Relaxed surfaces of VAg3Te4 (P-43m)

Miller indices refer to the conventional cell with roughly a = 6.3 Å. A slab's termination, or an adsorbate's site, needn't be the most stable one. Unless it was free, the lattice is the bulk crystal's, which may come from another functional.

A (100) slab (12 Ag, 16 Te and 4 V atoms), relaxed in r2SCAN+rVV10:
32
Lattice="8.9323 0 0 0 8.9323 0 0 0 27.1921" pbc="T T F"
Ag 0 0 7.589
Te 4.466 2.546 8.792
Te 4.466 6.386 8.792
Te 0 2.225 8.98
Te 0 6.707 8.98
Ag 2.325 2.225 10.413
Ag 6.607 2.225 10.413
Ag 2.325 6.707 10.413
Ag 6.607 6.707 10.413
V 0 0 10.469
V 4.466 4.466 10.457
Te 2.133 0 11.94
Te 6.799 0 11.94
Te 2.297 4.466 11.963
Te 6.635 4.466 11.963
Ag 0 0 13.611
Ag 4.466 4.466 13.581
Te 0 2.169 15.229
Te 0 6.763 15.229
Te 4.466 2.333 15.252
Te 4.466 6.599 15.252
V 0 0 16.735
V 4.466 4.466 16.723
Ag 2.241 2.141 16.779
Ag 6.691 2.141 16.779
Ag 2.241 6.791 16.779
Ag 6.691 6.791 16.779
Te 2.241 4.466 18.212
Te 6.691 4.466 18.212
Te 1.92 0 18.4
Te 7.012 0 18.4
Ag 4.466 4.466 19.603

A (100) slab (6 Ag, 8 Te and 2 V atoms), relaxed in r2SCAN+rVV10 with the first 8 atoms held:
16
Lattice="6.3161 0 0 0 6.3161 0 0 0 25.5487" pbc="T T F"
Te 1.515 1.515 10.309
Te 4.801 4.801 10.309
Ag 0 0 11.953
Te 4.801 1.515 13.596
Te 1.515 4.801 13.596
V 0 0 15.111
Ag 3.158 0 15.111
Ag 0 3.158 15.111
Te 4.957 1.359 7.186
Te 1.359 4.957 7.186
Ag 3.158 0 8.725
Ag 0 3.158 8.725
V 0 0 8.819
Te 1.58 1.58 16.648
Te 4.736 4.736 16.648
Ag 0 0 18.015

A (111) slab (9 Ag, 12 Te and 3 V atoms), relaxed in r2SCAN+rVV10 with the first 8 atoms held:
24
Lattice="8.9323 0 0 4.4661 7.7356 0 0 0 23.6765" pbc="T T F"
Ag 4.466 0 10.927
Ag 2.233 3.868 10.927
Ag 6.699 3.868 10.927
Te 8.932 5.157 11.727
Te 2.324 1.342 11.875
Te 6.608 1.342 11.875
Te 4.466 5.052 11.875
V 4.466 2.579 12.75
Te 0 0 6.604
Ag 8.932 2.339 7.834
Ag 6.491 6.566 7.834
Ag 11.373 6.566 7.834
Te 6.799 3.926 8.216
Te 11.065 3.926 8.216
Te 8.932 7.62 8.216
V 8.932 5.157 9.1
Ag 2.299 1.327 14.542
Ag 6.633 1.327 14.542
Ag 4.466 5.081 14.542
V 0 0 15.085
Te 4.466 2.579 15.38
Te 8.932 2.361 15.832
Te 6.511 6.555 15.832
Te 11.353 6.555 15.832

A (211) slab (12 Ag, 16 Te and 4 V atoms), relaxed in r2SCAN+rVV10 with the first 16 atoms held:
32
Lattice="8.9323 0 0 0 10.9397 0 0 0 23.5848" pbc="T T F"
Te 2.142 2.772 9.911
Te 6.79 2.772 9.911
Ag 2.233 5.47 9.859
Ag 6.699 5.47 9.859
Te 4.466 6.419 11.043
V 0 3.647 11.148
Te 0 6.27 11.148
Ag 4.466 9.116 11.148
Ag 2.233 1.823 12.437
Ag 6.699 1.823 12.437
Te 2.324 10.065 12.49
Te 6.608 10.065 12.49
Te 0 2.772 13.621
V 4.466 0 13.726
Te 4.466 2.623 13.726
Ag 0 5.47 13.726
Te 0 10.51 7.185
Te 2.536 6.333 7.279
Te 6.396 6.333 7.279
Ag 1.945 8.879 7.939
Ag 6.987 8.879 7.939
Te 4.466 9.866 8.497
V 4.466 7.271 8.594
Ag 0 1.428 9.05
Ag 2.205 9.065 15.002
Ag 6.727 9.065 15.002
Te 2.147 6.294 15.303
Te 6.785 6.294 15.303
V 0 7.372 15.952
Ag 4.466 1.633 16.151
Te 4.466 9.952 16.209
Te 0 9.794 16.529

A (311) slab (18 Ag, 24 Te and 6 V atoms), relaxed in r2SCAN+rVV10 with the first 20 atoms held:
48
Lattice="8.9323 0 0 4.4661 14.8125 0 0 0 25.9085" pbc="T T F"
Te 8.932 12.174 10.933
Te 4.466 12.009 11.011
Te 2.142 4.741 11.089
Te 6.79 4.741 11.089
Ag 4.466 0 11.507
Ag 2.233 7.406 11.507
Ag 6.699 7.406 11.507
V 8.932 5.386 12.459
Te 4.466 8.134 12.838
Te 8.932 7.97 12.915
Te 2.324 0.701 12.993
Te 6.608 0.701 12.993
Ag 2.233 3.366 13.411
Ag 6.699 3.366 13.411
Ag 4.466 10.773 13.411
V 4.466 1.347 14.363
Te 8.932 4.095 14.742
Te 4.466 3.93 14.82
Te 6.608 11.473 14.897
Te 11.256 11.473 14.897
Te 6.996 12.947 7.172
Te 10.868 12.947 7.172
Te 8.932 2.158 7.732
Ag 4.466 8.051 8.06
Ag 2.031 0.532 8.262
Ag 6.901 0.532 8.262
V 8.932 13.578 8.684
Te 4.466 1.347 9.155
Te 6.682 8.871 9.216
Te 11.183 8.871 9.216
Ag 6.681 11.6 9.494
Ag 11.183 11.6 9.494
Ag 8.932 3.641 9.91
V 4.466 9.468 10.578
Ag 8.932 6.693 15.274
Ag 6.643 14.168 15.317
Ag 11.221 14.168 15.317
V 4.466 12.213 16.242
Te 8.932 14.747 16.662
Te 4.466 14.669 16.836
V 8.932 8.89 16.936
Ag 4.466 2.526 17.037
Te 6.904 7.459 17.087
Te 10.96 7.459 17.087
Ag 6.499 10.229 17.305
Ag 11.366 10.229 17.305
Te 4.466 11.342 18.627
Te 8.932 10.563 18.749
